Relaxed point defects in NiC2O4 (P21/c)

Each is one defect in a periodic cell, named by the atoms that it adds and removes. Nearby atoms may have rearranged, and its site needn't be the most stable one. Unless it was free, the lattice is the bulk crystal's, which may come from another functional.

One O vacancy (C32Ni16O63), relaxed in r2SCAN+U:
111
Lattice="-10.6123 0 -0.006 -15.2146 0 -10.4146 -3.005 -9.9674 5.2013" pbc="T T T"
C -23.2 -0.595 -9.939
C -17.895 -0.589 -9.929
O -24.324 -1.09 -9.724
O -19.025 -1.062 -9.693
O -22.103 -1.016 -9.463
O -16.801 -1.032 -9.473
O -23.525 -3.583 -8.531
O -18.226 -3.584 -8.519
C -24.651 -3.102 -8.295
C -19.353 -3.098 -8.292
Ni -22.03 -2.493 -7.82
Ni -16.725 -2.495 -7.818
C -19.408 -1.885 -7.348
C -14.099 -1.89 -7.344
O -20.535 -1.402 -7.116
O -15.227 -1.409 -7.113
O -23.618 -6.446 -6.863
O -18.313 -6.437 -6.877
O -18.311 -1.459 -6.878
O -13.003 -1.463 -6.874
O -21.939 -3.959 -6.151
O -16.629 -3.953 -6.154
O -19.715 -3.885 -5.92
O -14.406 -3.907 -5.903
C -20.839 -4.372 -5.68
C -15.537 -4.383 -5.676
Ni -23.519 -9.933 -5.181
Ni -18.218 -4.967 -5.216
Ni -12.911 -4.989 -5.194
C -20.885 -5.57 -4.716
C -15.611 -5.59 -4.725
C -15.596 -0.593 -4.745
C -10.295 -0.596 -4.744
O -22.01 -6.057 -4.49
O -16.741 -6.069 -4.507
O -16.725 -1.075 -4.522
O -11.422 -1.081 -4.519
O -14.501 -1.021 -4.275
O -9.199 -1.021 -4.271
O -19.781 -5.971 -4.233
O -14.517 -6.013 -4.24
O -18.15 -8.568 -3.6
O -18.141 -3.506 -3.56
O -23.376 -8.484 -3.538
O -12.838 -3.52 -3.546
O -21.137 -8.487 -3.28
O -15.928 -8.531 -3.301
O -15.919 -3.565 -3.317
O -10.613 -3.564 -3.312
C -17.082 -8.101 -3.09
C -22.281 -8.041 -3.064
C -17.045 -3.082 -3.087
C -11.743 -3.089 -3.078
Ni -14.425 -7.461 -2.61
Ni -14.425 -2.487 -2.605
Ni -9.118 -2.476 -2.617
Ni -19.557 -7.403 -2.53
C -17.345 -6.93 -2.118
C -11.767 -6.84 -2.117
C -11.803 -1.879 -2.135
C -6.492 -1.876 -2.131
O -12.911 -6.38 -1.903
O -12.931 -1.398 -1.905
O -7.622 -1.398 -1.898
O -16.279 -6.442 -1.67
O -10.705 -1.455 -1.668
O -5.397 -1.453 -1.657
O -10.686 -6.394 -1.629
O -14.334 -8.918 -0.953
O -14.367 -3.968 -0.965
O -9.058 -3.989 -0.98
O -19.631 -8.902 -0.941
O -6.836 -3.949 -0.753
O -17.412 -8.869 -0.72
O -12.11 -8.864 -0.7
O -12.146 -3.885 -0.693
C -18.54 -9.345 -0.479
C -13.238 -9.347 -0.48
C -13.271 -4.382 -0.482
C -7.964 -4.425 -0.518
Ni -15.918 -9.96 -0.017
Ni -10.617 -9.955 -0.007
Ni -15.965 -5.013 -0.031
Ni -10.649 -4.984 -0.001
Ni -10.61 0 -0.007
C -8.022 -5.626 0.443
C -13.331 -5.6 0.451
O -14.459 -6.097 0.655
O -9.152 -6.09 0.692
O -12.238 -6.017 0.937
O -6.926 -6.037 0.924
O -5.234 -3.522 1.649
O -15.844 -8.507 1.654
O -10.534 -8.509 1.664
O -10.535 -3.526 1.652
O -13.62 -8.564 1.899
O -8.311 -8.569 1.913
C -14.748 -8.08 2.125
C -9.439 -8.084 2.138
Ni -12.125 -7.475 2.6
Ni -6.817 -7.481 2.616
C -9.499 -6.871 3.078
C -4.195 -6.866 3.071
O -10.627 -6.384 3.298
O -5.322 -6.383 3.302
O -12.025 -8.93 4.256
O -6.723 -8.917 4.277
O -9.803 -8.857 4.524
O -4.497 -8.879 4.491
C -10.932 -9.347 4.74
C -5.624 -9.347 4.741
